Relaxed structures from a DFT study of benzaldehyde adsorbed on α-cristobalite SiO2(101) with 2.4 OSiMe3 and 2.4 OH per nm²

They can include metastable forms and reference structures, such as a clean host or a free molecule. Learned potentials proposed many of the starting structures, and made any amorphous part.

A slab (C19H54O65Si36), relaxed in r2SCAN+rVV10 with the first 40 atoms held:
174
Lattice="12.8567 0 0 -2.0524 12.6918 0 0 0 33" pbc="T T F"
H 7.08 2.814 5
H 3.353 5.987 5
H -0.375 9.16 5
H 8.755 12.333 5
H 1.73 0.184 5.474
H 10.859 3.357 5.474
H 7.132 6.53 5.474
H 3.405 9.703 5.474
O 5.86 1.102 6.332
O 2.133 4.275 6.332
O 11.262 7.448 6.332
O 7.535 10.621 6.332
Si 6.589 2.542 6.355
Si 2.862 5.715 6.355
Si -0.866 8.888 6.355
Si 8.264 12.061 6.355
Si 2.254 0.294 6.843
O 9.267 0.518 6.773
Si 11.383 3.467 6.843
O 5.539 3.691 6.773
Si 7.656 6.64 6.843
O 1.812 6.864 6.773
Si 3.929 9.813 6.843
O 10.941 10.037 6.773
O 0 2.816 6.898
O 9.129 5.989 6.898
O 5.402 9.162 6.898
O 1.675 12.335 6.898
Si 5.232 0.017 7.345
O 2.383 1.84 7.29
Si 1.505 3.19 7.345
O 11.512 5.013 7.29
Si 10.634 6.363 7.345
O 7.785 8.186 7.29
Si 6.907 9.536 7.345
O 4.058 11.358 7.29
O 7.806 2.577 7.414
O 4.078 5.75 7.414
O 0.351 8.923 7.414
O 9.48 12.096 7.414
Si 9.103 1.724 7.832
Si 5.376 4.891 7.845
Si 1.65 8.067 7.846
O 10.412 2.67 7.866
O 6.683 5.841 7.866
O 2.956 9.017 7.865
Si 10.775 11.235 7.852
O -0.773 12.187 7.866
O 5.276 0.644 8.831
O 1.556 3.803 8.844
O 10.686 6.984 8.84
O 6.924 10.146 8.85
O 8.863 1.137 9.308
O 5.163 4.285 9.325
O 1.455 7.491 9.341
O 10.558 10.647 9.34
O 0.471 1.88 10.243
O 9.557 5.071 10.204
O 5.856 8.223 10.246
O 2.111 11.403 10.211
Si 4.827 0.186 10.308
Si 1.114 3.36 10.332
Si 10.225 6.541 10.324
Si 6.484 9.709 10.348
O 11.072 0.587 10.634
Si 9.578 1.175 10.748
O 7.34 3.74 10.74
Si 5.834 4.321 10.794
O 3.606 6.947 10.798
Si 2.108 7.535 10.818
O -0.141 10.114 10.758
Si -1.65 10.681 10.821
O 3.708 1.206 10.872
O 0.006 4.387 10.901
O 9.128 7.576 10.893
O 5.391 10.742 10.944
O 6.085 0.235 11.308
Si 12.53 0.898 11.257
O 9.669 2.685 11.337
O 2.368 3.401 11.349
Si 8.837 4.069 11.255
O 11.481 6.551 11.339
Si 5.112 7.252 11.311
O 7.753 9.755 11.346
Si 1.352 10.444 11.276
O 5.902 5.832 11.367
O 2.14 9.042 11.418
O -1.581 12.195 11.399
O 8.706 0.258 11.73
Si 3.613 2.495 11.845
O 4.957 3.389 11.775
O 1.221 6.603 11.787
O 10.332 9.757 11.812
Si -0.109 5.689 11.856
Si 8.986 8.858 11.876
Si 5.297 12.076 11.852
O 12.437 1.543 12.741
O 8.866 4.703 12.75
O 5.193 7.999 12.724
O 1.358 11.146 12.748
H 12.05 2.42 12.829
H 1.113 12.078 12.795
H 8.348 5.5 12.903
O 3.386 1.949 13.344
H 7.529 2.247 13.356
O -0.294 5.203 13.378
O 8.75 8.344 13.376
O 5.117 11.798 13.428
H 4.624 7.832 13.511
H 0.022 8.161 13.797
H 11.122 8.002 13.864
H 5.928 1.844 13.964
H 3.258 4.98 14.018
H 6.596 6.257 14.002
H 2.872 9.515 14.027
C 6.988 1.851 14.218
H 6.122 9.702 14.235
H 7.931 12.154 14.217
H 9.853 1.202 14.408
C -0.814 7.808 14.412
H 4.838 4.333 14.475
H 0.7 3.201 14.556
Si 7.624 0.152 14.653
C 9.491 0.246 14.796
Si 3.103 2.639 14.838
C 3.783 4.371 14.761
Si -0.542 6.01 14.817
Si 7.982 8.149 14.832
C 7.19 6.46 14.896
O 3.746 7.928 14.927
C 3.013 8.91 14.939
H 0.931 1.508 14.963
H 7.143 2.557 15.04
H 10.016 5.11 14.994
H 7.904 5.647 15.042
H 1.151 10.788 15.008
C 6.719 9.471 15.115
C 1.28 2.52 15.179
H -0.824 8.416 15.319
H 1.831 6.37 15.475
H 7.206 10.384 15.458
C 10.91 5.092 15.619
H 11.21 4.044 15.723
H 3.714 4.892 15.717
H 6.494 6.433 15.74
H 9.825 0.159 15.833
C 0.943 5.936 15.935
H 6.039 9.141 15.905
H 3.745 0.578 16.049
C 1.317 10.352 15.987
C 3.974 1.642 16.144
H 5.057 1.755 16.12
C 2.276 9.345 16.122
H 9.741 9.288 16.139
H 3.723 12.047 16.096
H 1.061 2.737 16.227
H 9.982 7.54 16.219
C 9.23 8.325 16.206
C 4.795 12.203 16.22
H 1.186 4.927 16.263
H 5.24 11.257 16.528
H 10.659 5.462 16.615
H 0.712 6.531 16.824
H 6.985 0.228 17.034
H -0.177 11.524 16.989
H 3.627 1.96 17.132
C 0.578 10.754 17.09
H 8.699 8.299 17.163
H 3.254 7.973 17.445
C 2.507 8.754 17.368
C 0.811 10.164 18.328
C 1.779 9.169 18.468
H 0.237 10.48 19.191
H 1.954 8.72 19.438

A slab (C19H54O65Si36), relaxed in r2SCAN+rVV10 with the first 40 atoms held:
174
Lattice="12.8567 0 0 -2.0524 12.6918 0 0 0 33" pbc="T T F"
H 7.08 2.814 5
H 3.353 5.987 5
H -0.375 9.16 5
H 8.755 12.333 5
H 1.73 0.184 5.474
H 10.859 3.357 5.474
H 7.132 6.53 5.474
H 3.405 9.703 5.474
O 5.86 1.102 6.332
O 2.133 4.275 6.332
O 11.262 7.448 6.332
O 7.535 10.621 6.332
Si 6.589 2.542 6.355
Si 2.862 5.715 6.355
Si -0.866 8.888 6.355
Si 8.264 12.061 6.355
Si 2.254 0.294 6.843
O 9.267 0.518 6.773
Si 11.383 3.467 6.843
O 5.539 3.691 6.773
Si 7.656 6.64 6.843
O 1.812 6.864 6.773
Si 3.929 9.813 6.843
O 10.941 10.037 6.773
O 0 2.816 6.898
O 9.129 5.989 6.898
O 5.402 9.162 6.898
O 1.675 12.335 6.898
Si 5.232 0.017 7.345
O 2.383 1.84 7.29
Si 1.505 3.19 7.345
O 11.512 5.013 7.29
Si 10.634 6.363 7.345
O 7.785 8.186 7.29
Si 6.907 9.536 7.345
O 4.058 11.358 7.29
O 7.806 2.577 7.414
O 4.078 5.75 7.414
O 0.351 8.923 7.414
O 9.48 12.096 7.414
Si 9.103 1.724 7.832
Si 5.376 4.891 7.845
Si 1.65 8.067 7.846
O 10.412 2.67 7.866
O 6.682 5.841 7.866
O 2.956 9.017 7.865
Si 10.775 11.236 7.852
O -0.773 12.187 7.866
O 5.278 0.641 8.832
O 1.556 3.804 8.843
O 10.684 6.983 8.84
O 6.925 10.148 8.849
O 8.862 1.135 9.307
O 5.164 4.284 9.326
O 1.454 7.491 9.341
O 10.56 10.647 9.34
O 0.465 1.881 10.238
O 9.551 5.073 10.207
O 5.851 8.226 10.239
O 2.108 11.405 10.217
Si 4.825 0.188 10.308
Si 1.109 3.361 10.329
Si 10.222 6.542 10.323
Si 6.481 9.712 10.346
O 11.07 0.583 10.636
Si 9.577 1.175 10.748
O 7.336 3.74 10.75
Si 5.831 4.322 10.796
O 3.605 6.946 10.799
Si 2.106 7.534 10.819
O -0.141 10.115 10.766
Si -1.65 10.684 10.823
O 3.706 1.212 10.863
O 0 4.389 10.895
O 9.125 7.58 10.891
O 5.388 10.746 10.94
O 6.08 0.237 11.313
Si 12.528 0.899 11.255
O 9.671 2.686 11.332
O 2.361 3.402 11.349
Si 8.835 4.068 11.257
O 11.478 6.553 11.338
Si 5.111 7.254 11.307
O 7.748 9.755 11.347
Si 1.353 10.444 11.282
O 5.9 5.834 11.366
O 2.139 9.041 11.419
O -1.58 12.198 11.399
O 8.701 0.262 11.73
Si 3.607 2.497 11.842
O 4.949 3.395 11.779
O 1.218 6.601 11.786
O 10.328 9.761 11.812
Si -0.113 5.688 11.852
Si 8.984 8.861 11.875
Si 5.294 12.077 11.852
O 12.438 1.548 12.738
O 5.197 8.009 12.716
H 12.053 2.427 12.824
O 8.871 4.698 12.754
O 1.364 11.141 12.757
H 1.121 12.073 12.809
H 8.345 5.487 12.917
O 3.377 1.941 13.337
H 7.513 2.251 13.364
O -0.3 5.198 13.373
O 8.751 8.348 13.376
O 5.12 11.796 13.428
H 4.661 7.814 13.519
H 0.008 8.159 13.79
H 11.11 7.99 13.868
H 5.917 1.829 13.974
H 6.604 6.251 13.969
H 2.917 9.458 14.033
H 3.308 4.953 14.072
C 6.977 1.845 14.226
H 6.123 9.703 14.244
H 7.935 12.157 14.208
H 9.852 1.206 14.378
C -0.822 7.801 14.41
H 4.869 4.273 14.543
H 0.708 3.204 14.552
Si 7.628 0.15 14.652
C 9.496 0.254 14.78
Si 3.099 2.602 14.844
C 3.811 4.322 14.812
Si -0.54 6.004 14.814
Si 7.98 8.142 14.827
C 7.178 6.456 14.875
O 3.807 7.884 14.944
C 3.064 8.858 14.948
H 0.908 1.506 14.959
H 10.018 5.107 15.014
H 7.888 5.643 15.041
H 1.167 10.701 14.998
H 7.127 2.547 15.052
C 6.731 9.474 15.117
C 1.274 2.512 15.177
H -0.83 8.409 15.317
H 1.844 6.343 15.441
H 7.231 10.386 15.444
C 10.92 5.082 15.626
H 11.22 4.033 15.718
H 6.462 6.432 15.702
H 9.838 0.182 15.816
H 3.732 4.826 15.777
C 0.954 5.931 15.918
H 6.06 9.158 15.921
H 3.729 0.491 15.967
C 1.343 10.28 15.982
C 3.948 1.55 16.122
H 5.03 1.67 16.124
C 2.321 9.294 16.128
H 3.747 12.004 16.098
H 1.056 2.732 16.224
H 9.972 7.502 16.21
C 9.225 8.293 16.207
H 9.745 9.253 16.153
C 4.814 12.193 16.223
H 1.187 4.925 16.261
H 5.285 11.262 16.54
H 10.685 5.445 16.628
H 0.744 6.545 16.8
H 6.981 0.228 17.031
H -0.171 11.435 16.972
H 3.58 1.815 17.117
C 0.599 10.681 17.082
H 8.693 8.257 17.162
C 2.565 8.721 17.381
H 3.327 7.955 17.466
C 0.845 10.111 18.326
C 1.831 9.136 18.477
H 0.267 10.428 19.186
H 2.014 8.702 19.452

A slab (C19H54O65Si36), relaxed in r2SCAN+rVV10 with the first 40 atoms held:
174
Lattice="12.8567 0 0 -2.0524 12.6918 0 0 0 33" pbc="T T F"
H 7.08 2.814 5
H 3.353 5.987 5
H -0.375 9.16 5
H 8.755 12.333 5
H 1.73 0.184 5.474
H 10.859 3.357 5.474
H 7.132 6.53 5.474
H 3.405 9.703 5.474
O 5.86 1.102 6.332
O 2.133 4.275 6.332
O 11.262 7.448 6.332
O 7.535 10.621 6.332
Si 6.589 2.542 6.355
Si 2.862 5.715 6.355
Si -0.866 8.888 6.355
Si 8.264 12.061 6.355
Si 2.254 0.294 6.843
O 9.267 0.518 6.773
Si 11.383 3.467 6.843
O 5.539 3.691 6.773
Si 7.656 6.64 6.843
O 1.812 6.864 6.773
Si 3.929 9.813 6.843
O 10.941 10.037 6.773
O 0 2.816 6.898
O 9.129 5.989 6.898
O 5.402 9.162 6.898
O 1.675 12.335 6.898
Si 5.232 0.017 7.345
O 2.383 1.84 7.29
Si 1.505 3.19 7.345
O 11.512 5.013 7.29
Si 10.634 6.363 7.345
O 7.785 8.186 7.29
Si 6.907 9.536 7.345
O 4.058 11.358 7.29
O 7.806 2.577 7.414
O 4.078 5.75 7.414
O 0.351 8.923 7.414
O 9.48 12.096 7.414
Si 9.103 1.722 7.835
Si 5.377 4.892 7.846
Si 1.649 8.068 7.84
O 10.411 2.67 7.866
O 6.681 5.845 7.866
O 2.957 9.016 7.865
Si 10.778 11.235 7.854
O -0.774 12.19 7.866
O 5.271 0.644 8.833
O 10.669 7 8.83
O 6.931 10.15 8.846
O 1.536 3.797 8.85
O 8.878 1.121 9.31
O 5.179 4.294 9.331
O 1.432 7.485 9.326
O 10.592 10.639 9.346
O 9.608 5.066 10.222
O 2.136 11.397 10.224
Si 4.843 0.182 10.317
O 0.493 1.877 10.29
Si 10.25 6.548 10.322
O 5.884 8.219 10.267
Si 6.512 9.707 10.343
Si 1.131 3.361 10.354
O 11.094 0.576 10.646
O 7.375 3.763 10.726
O 3.635 6.937 10.677
Si 9.597 1.159 10.75
Si 5.863 4.317 10.794
Si 2.135 7.519 10.777
O -0.104 10.106 10.797
Si -1.618 10.666 10.83
O 3.729 1.188 10.91
O 9.146 7.562 10.918
O 5.402 10.716 10.948
O 0.025 4.367 10.966
O 6.121 0.234 11.296
Si 12.548 0.883 11.284
O 9.685 2.669 11.33
O 2.415 3.409 11.332
Si 8.872 4.063 11.26
O 11.542 6.588 11.283
Si 5.106 7.222 11.28
O 7.784 9.763 11.33
Si 1.402 10.424 11.297
O 5.91 5.824 11.39
O 2.202 9.022 11.381
O -1.561 12.179 11.413
O 8.732 0.235 11.739
O 5.004 3.365 11.768
O 1.281 6.58 11.761
O 10.352 9.746 11.814
Si 5.318 12.061 11.848
Si 3.644 2.497 11.859
Si -0.082 5.716 11.858
Si 9.002 8.857 11.886
O 12.446 1.489 12.788
O 8.906 4.666 12.764
O 5.057 7.822 12.786
O 1.455 11.081 12.782
H 12.117 2.386 12.9
H 8.42 5.477 12.942
H 4.658 8.686 12.928
H 1.256 12.018 12.885
O 3.416 2.001 13.372
O -0.306 5.346 13.404
O 8.713 8.366 13.379
O 5.119 11.702 13.399
H -0.112 8.45 13.482
H 7.62 2.124 13.589
H 11.06 8.037 13.811
H 5.925 1.763 13.923
H -0.943 11.82 13.892
H 3.827 5.031 13.999
C -0.792 8.031 14.23
H 9.799 0.382 14.312
C 6.934 1.705 14.332
H 6.801 6.092 14.32
H 6.391 9.908 14.312
H 0.95 3.665 14.368
H 5.239 4.127 14.547
H 2.191 6.794 14.546
Si -0.224 6.344 14.749
Si 3.216 2.768 14.848
C 4.194 4.352 14.773
Si 5.371 12.649 14.755
Si 8.053 8.145 14.886
H 0.9 2.033 15.041
H 8.371 5.645 15.034
C -1 11.747 14.971
H 12.091 0.186 15.074
C 1.397 3.002 15.109
C 7.55 6.362 15.071
H -0.785 8.711 15.083
C 6.536 9.195 15.123
H 6.984 2.354 15.21
H 5.641 8.573 15.181
H 0.804 10.589 15.175
C 7.19 12.69 15.172
C 1.52 6.521 15.364
H 7.61 11.722 15.443
C 10.79 12.343 15.642
H 4.164 4.892 15.722
H 10.505 5.486 15.675
C -0.03 11.06 15.681
H 1.91 5.623 15.838
H 3.28 11.852 15.783
H 9.413 0.686 16.006
C 11.539 5.54 16.02
H 7.063 6.244 16.044
H 9.712 9.621 15.985
H 1.198 3.412 16.103
H 1.558 7.335 16.095
H 6.611 9.759 16.055
C 4.327 11.894 16.092
H 3.378 0.688 16.175
H 4.926 1.542 16.19
C 3.846 1.674 16.209
H 11.876 4.518 16.21
H 10.16 7.929 16.204
C 9.318 8.617 16.166
H 4.637 10.871 16.306
H 11.556 6.08 16.969
C 10.693 12.26 17.027
H 4.376 12.464 17.023
C -0.129 10.965 17.073
H 3.581 2.126 17.169
H 8.843 8.62 17.152
O 1.802 9.602 17.366
H 11.914 0.035 17.542
C -1.194 11.571 17.742
C 0.873 10.215 17.844
H -1.256 11.492 18.823
H 0.716 10.238 18.946

A slab (C19H54O65Si36), relaxed in r2SCAN+rVV10 with the first 40 atoms held:
174
Lattice="12.8567 0 0 -2.0524 12.6918 0 0 0 33" pbc="T T F"
H 7.08 2.814 5
H 3.353 5.987 5
H -0.375 9.16 5
H 8.755 12.333 5
H 1.73 0.184 5.474
H 10.859 3.357 5.474
H 7.132 6.53 5.474
H 3.405 9.703 5.474
O 5.86 1.102 6.332
O 2.133 4.275 6.332
O 11.262 7.448 6.332
O 7.535 10.621 6.332
Si 6.589 2.542 6.355
Si 2.862 5.715 6.355
Si -0.866 8.888 6.355
Si 8.264 12.061 6.355
Si 2.254 0.294 6.843
O 9.267 0.518 6.773
Si 11.383 3.467 6.843
O 5.539 3.691 6.773
Si 7.656 6.64 6.843
O 1.812 6.864 6.773
Si 3.929 9.813 6.843
O 10.941 10.037 6.773
O 0 2.816 6.898
O 9.129 5.989 6.898
O 5.402 9.162 6.898
O 1.675 12.335 6.898
Si 5.232 0.017 7.345
O 2.383 1.84 7.29
Si 1.505 3.19 7.345
O 11.512 5.013 7.29
Si 10.634 6.363 7.345
O 7.785 8.186 7.29
Si 6.907 9.536 7.345
O 4.058 11.358 7.29
O 7.806 2.577 7.414
O 4.078 5.75 7.414
O 0.351 8.923 7.414
O 9.48 12.096 7.414
Si 9.106 1.721 7.837
Si 5.376 4.892 7.845
Si 1.649 8.068 7.839
O 10.409 2.674 7.865
O 6.681 5.845 7.866
O 2.957 9.017 7.866
Si 10.778 11.234 7.851
O -0.774 12.189 7.866
O 5.271 0.655 8.83
O 10.676 7.002 8.83
O 6.924 10.152 8.847
O 1.534 3.792 8.851
O 8.905 1.11 9.309
O 5.172 4.3 9.332
O 1.437 7.489 9.326
O 10.591 10.615 9.332
O 9.596 5.089 10.226
O 2.106 11.421 10.201
Si 4.828 0.199 10.309
O 0.458 1.916 10.319
Si 10.247 6.566 10.325
O 5.877 8.23 10.277
Si 6.504 9.719 10.345
Si 1.114 3.388 10.363
O 11.103 0.562 10.701
O 7.369 3.767 10.717
O 3.633 6.933 10.684
Si 9.613 1.168 10.758
Si 5.86 4.321 10.793
Si 2.141 7.537 10.775
O -0.104 10.066 10.79
Si -1.608 10.662 10.81
O 3.716 1.203 10.911
O 0.04 4.442 10.942
O 9.142 7.594 10.903
O 5.393 10.726 10.956
O 6.097 0.232 11.301
Si 12.569 0.883 11.317
O 9.679 2.684 11.312
O 2.407 3.433 11.335
Si 8.867 4.072 11.256
O 11.523 6.619 11.306
Si 5.105 7.224 11.283
O 7.773 9.782 11.335
Si 1.398 10.429 11.269
O 5.911 5.829 11.394
O 2.235 9.05 11.358
O -1.51 12.18 11.354
O 8.716 0.257 11.734
O 4.997 3.373 11.769
O 1.269 6.645 11.782
O 10.348 9.776 11.816
Si 5.311 12.079 11.845
Si 3.629 2.516 11.857
Si -0.084 5.758 11.867
Si 9 8.882 11.876
O 12.513 1.531 12.788
O 8.873 4.683 12.758
O 5.049 7.828 12.79
O 1.434 11.104 12.754
H 1.312 12.058 12.812
H 8.373 5.491 12.912
H 4.684 8.711 12.905
O 3.402 2.018 13.375
O -0.285 5.412 13.422
O 8.717 8.389 13.373
O 5.123 11.743 13.407
H 12.485 0.916 13.546
H 7.712 2.185 13.528
H -0.115 8.518 13.466
H 11.059 8.106 13.797
H 6.027 1.837 13.924
H 3.732 5.085 13.939
H -0.726 11.44 13.971
H 9.913 0.507 14.25
C -0.795 8.109 14.219
C 7.051 1.776 14.297
H 6.348 9.903 14.288
H 0.865 3.523 14.404
H 5.189 4.219 14.431
H 6.824 6.116 14.375
H 2.176 6.999 14.606
Si 7.542 0.028 14.717
C 4.15 4.422 14.702
Si -0.227 6.418 14.745
Si 3.22 2.811 14.837
Si 8.06 8.186 14.879
C -1.177 11.802 14.913
O 10.674 12.495 14.897
H 8.421 5.693 15.036
C 9.373 0.007 15.057
C 7.593 6.398 15.102
H -0.792 8.791 15.07
C 6.52 9.208 15.11
H 1.115 10.452 15.075
H 7.137 2.433 15.168
C 1.41 3.004 15.194
H 5.642 8.565 15.19
H 7.738 11.697 15.163
H 0.945 2.024 15.324
C 1.509 6.624 15.387
H 4.152 4.97 15.647
H 10.509 5.564 15.679
H 1.937 5.706 15.785
H 3.433 12.009 15.861
H 9.593 0.556 15.978
C 11.54 5.63 16.03
H 6.601 9.794 16.027
H 9.634 9.756 15.962
H 5.039 1.712 16.146
H 1.272 3.552 16.13
H 7.139 6.277 16.091
C 0.723 10.711 16.053
C -0.481 11.417 16.142
C 4.491 12.029 16.127
H 3.553 0.755 16.188
C 3.953 1.772 16.195
H 11.882 4.612 16.23
H 1.493 7.365 16.194
H 10.188 8.093 16.193
C 9.306 8.73 16.154
H 4.797 11.007 16.355
H 11.546 6.183 16.972
H 4.594 12.627 17.035
H 8.837 8.714 17.142
H 2.344 9.831 17.147
H 3.685 2.216 17.159
C 1.406 10.368 17.211
C -0.996 11.781 17.391
H -1.927 12.334 17.429
C 0.888 10.727 18.451
C -0.311 11.434 18.541
H 1.423 10.46 19.355
H -0.701 11.714 19.512

A slab (C19H54O65Si36), relaxed in r2SCAN+rVV10 with the first 40 atoms held:
174
Lattice="12.8567 0 0 -2.0524 12.6918 0 0 0 33" pbc="T T F"
H 7.08 2.814 5
H 3.353 5.987 5
H -0.375 9.16 5
H 8.755 12.333 5
H 1.73 0.184 5.474
H 10.859 3.357 5.474
H 7.132 6.53 5.474
H 3.405 9.703 5.474
O 5.86 1.102 6.332
O 2.133 4.275 6.332
O 11.262 7.448 6.332
O 7.535 10.621 6.332
Si 6.589 2.542 6.355
Si 2.862 5.715 6.355
Si -0.866 8.888 6.355
Si 8.264 12.061 6.355
Si 2.254 0.294 6.843
O 9.267 0.518 6.773
Si 11.383 3.467 6.843
O 5.539 3.691 6.773
Si 7.656 6.64 6.843
O 1.812 6.864 6.773
Si 3.929 9.813 6.843
O 10.941 10.037 6.773
O 0 2.816 6.898
O 9.129 5.989 6.898
O 5.402 9.162 6.898
O 1.675 12.335 6.898
Si 5.232 0.017 7.345
O 2.383 1.84 7.29
Si 1.505 3.19 7.345
O 11.512 5.013 7.29
Si 10.634 6.363 7.345
O 7.785 8.186 7.29
Si 6.907 9.536 7.345
O 4.058 11.358 7.29
O 7.806 2.577 7.414
O 4.078 5.75 7.414
O 0.351 8.923 7.414
O 9.48 12.096 7.414
Si 9.104 1.723 7.834
Si 5.376 4.891 7.849
Si 1.647 8.068 7.839
O 10.411 2.672 7.866
O 6.681 5.845 7.866
O 2.957 9.014 7.866
Si 10.778 11.236 7.85
O -0.772 12.188 7.865
O 5.281 0.624 8.839
O 1.546 3.821 8.839
O 10.678 6.991 8.833
O 6.923 10.136 8.857
O 8.882 1.127 9.309
O 5.185 4.297 9.338
O 1.408 7.492 9.324
O 10.581 10.644 9.34
O 0.469 1.884 10.205
O 9.557 5.09 10.226
Si 4.829 0.183 10.322
Si 1.108 3.365 10.325
Si 10.232 6.558 10.322
O 5.856 8.231 10.296
O 2.12 11.398 10.257
Si 6.498 9.713 10.361
O 11.086 0.579 10.664
O 3.604 6.931 10.657
Si 9.593 1.175 10.754
O 7.347 3.764 10.789
Si 5.836 4.326 10.819
Si 2.107 7.516 10.774
O -0.121 10.106 10.791
Si -1.625 10.691 10.82
O 3.714 1.217 10.86
O -0.007 4.371 10.928
O 9.144 7.603 10.889
O 5.394 10.732 10.967
O 6.092 0.238 11.322
Si 12.556 0.912 11.251
O 9.685 2.69 11.32
O 2.367 3.404 11.334
Si 8.858 4.076 11.279
O 11.508 6.577 11.307
Si 5.063 7.226 11.287
Si 1.377 10.418 11.316
O 5.88 5.837 11.407
O 2.183 9.015 11.394
O 7.761 9.762 11.363
O -1.549 12.209 11.385
O 8.709 0.265 11.732
Si 3.604 2.495 11.844
O 4.951 3.389 11.786
Si -0.104 5.701 11.848
O 1.253 6.576 11.757
O 10.34 9.787 11.813
Si 9.006 8.873 11.886
Si 5.309 12.083 11.857
O 12.506 1.592 12.72
H 12.144 2.481 12.795
O 8.93 4.673 12.786
O 4.954 7.825 12.793
O 1.403 11.048 12.813
H 4.437 8.628 12.908
H 1.076 11.946 12.942
H 8.443 5.479 12.983
O 3.363 1.945 13.333
O -0.305 5.293 13.39
O 8.784 8.344 13.379
O 5.133 11.763 13.428
H 7.638 2.236 13.554
H -0.022 8.393 13.592
H -1.388 10.89 13.842
H 9.19 11.872 13.838
H 5.97 1.758 13.878
H 11.121 8.056 13.863
H 6.668 6.215 14.1
H 3.726 4.89 14.228
H 6.099 9.526 14.216
C 6.979 1.773 14.293
C -0.744 7.98 14.304
H 0.851 3.431 14.503
Si 7.57 0.058 14.698
H 5.149 3.97 14.707
H 2.172 6.699 14.71
C -1.776 11.359 14.737
C 9.799 11.899 14.734
O 9.211 0.033 14.801
Si -0.26 6.247 14.764
H 10.658 2.262 14.893
Si 3.145 2.555 14.871
C 4.099 4.156 14.946
C 7.332 6.425 14.943
Si 8.057 8.143 14.859
H 8.085 5.636 15.017
H 0.835 1.76 15.075
C 6.736 9.412 15.089
H 6.972 2.422 15.172
C 1.326 2.73 15.19
H -0.728 8.622 15.187
H 7.186 10.382 15.301
C 1.463 6.339 15.459
H 10.45 5.306 15.574
H 3.484 0.313 15.84
C 10.175 1.994 15.835
H 1.823 5.385 15.838
H 6.714 6.355 15.843
C 9.991 0.481 15.898
H 9.218 2.514 15.895
H 4.058 4.616 15.936
H 6.103 9.13 15.936
H -0.004 10.964 15.881
C -0.999 11.395 15.888
C 9.286 12.486 15.886
C 11.464 5.4 15.97
C 3.834 1.32 16.076
H 4.922 1.313 16.085
H 3.726 11.752 16.056
H 1.151 3.076 16.213
H 11.84 4.391 16.152
H 10.094 7.631 16.211
C 9.3 8.373 16.221
H 9.754 9.366 16.176
C 4.755 12.061 16.244
H 1.47 7.054 16.287
H 5.309 11.193 16.598
H 10.808 2.333 16.656
H 9.484 0.22 16.84
H 11.416 5.918 16.93
H 6.786 0.11 17.047
C -1.512 11.968 17.047
C 10.066 12.507 17.043
H 3.491 1.554 17.088
H 8.778 8.29 17.18
H 11.718 0.259 17.95
H -0.917 11.99 17.953
